Relaxed structures: R3m GeTe(11-20) on P3121 Te(10-10)

1 cell of GeTe(11-20) on 1 of Te(10-10), with [1-10-1] along [1-210]; the film is strained by +4.5% and −1.9% in the plane and −1.5% along its normal. The learned potential PET-MAD placed the film on the substrate, for up to three pairs of terminations. DFT then relaxed up to 6 Å on each side of the interface, with the rest of the substrate held and the rest of the film rigid, and the same atoms of each slab alone.

The strained slab of R3m GeTe(11-20) alone (11 Ge and 11 Te atoms), relaxed in r2SCAN+rVV10:
22
Lattice="4.4666 0 0 0 5.9503 0 0 0 34.56" pbc="T T F"
Te 2.55 0.551 6.963
Ge 2.549 3.864 7.242
Ge 0.528 0.661 8.838
Te 0.268 3.567 8.994
Te 2.541 0.6 11.066
Ge 2.881 3.783 11.202
Ge 0.725 0.635 13.166
Te 0.366 3.622 13.168
Te 2.599 0.647 15.225
Ge 2.958 3.61 15.223
Ge 0.725 0.635 17.28
Te 0.366 3.622 17.282
Te 2.599 0.647 19.339
Ge 2.958 3.61 19.337
Ge 0.725 0.635 21.394
Te 0.366 3.622 21.396
Ge 2.875 3.453 23.361
Te 2.569 0.701 23.465
Te 0.293 3.692 25.57
Ge 0.521 0.614 25.773
Ge 2.584 3.429 27.327
Te 2.562 0.761 27.643
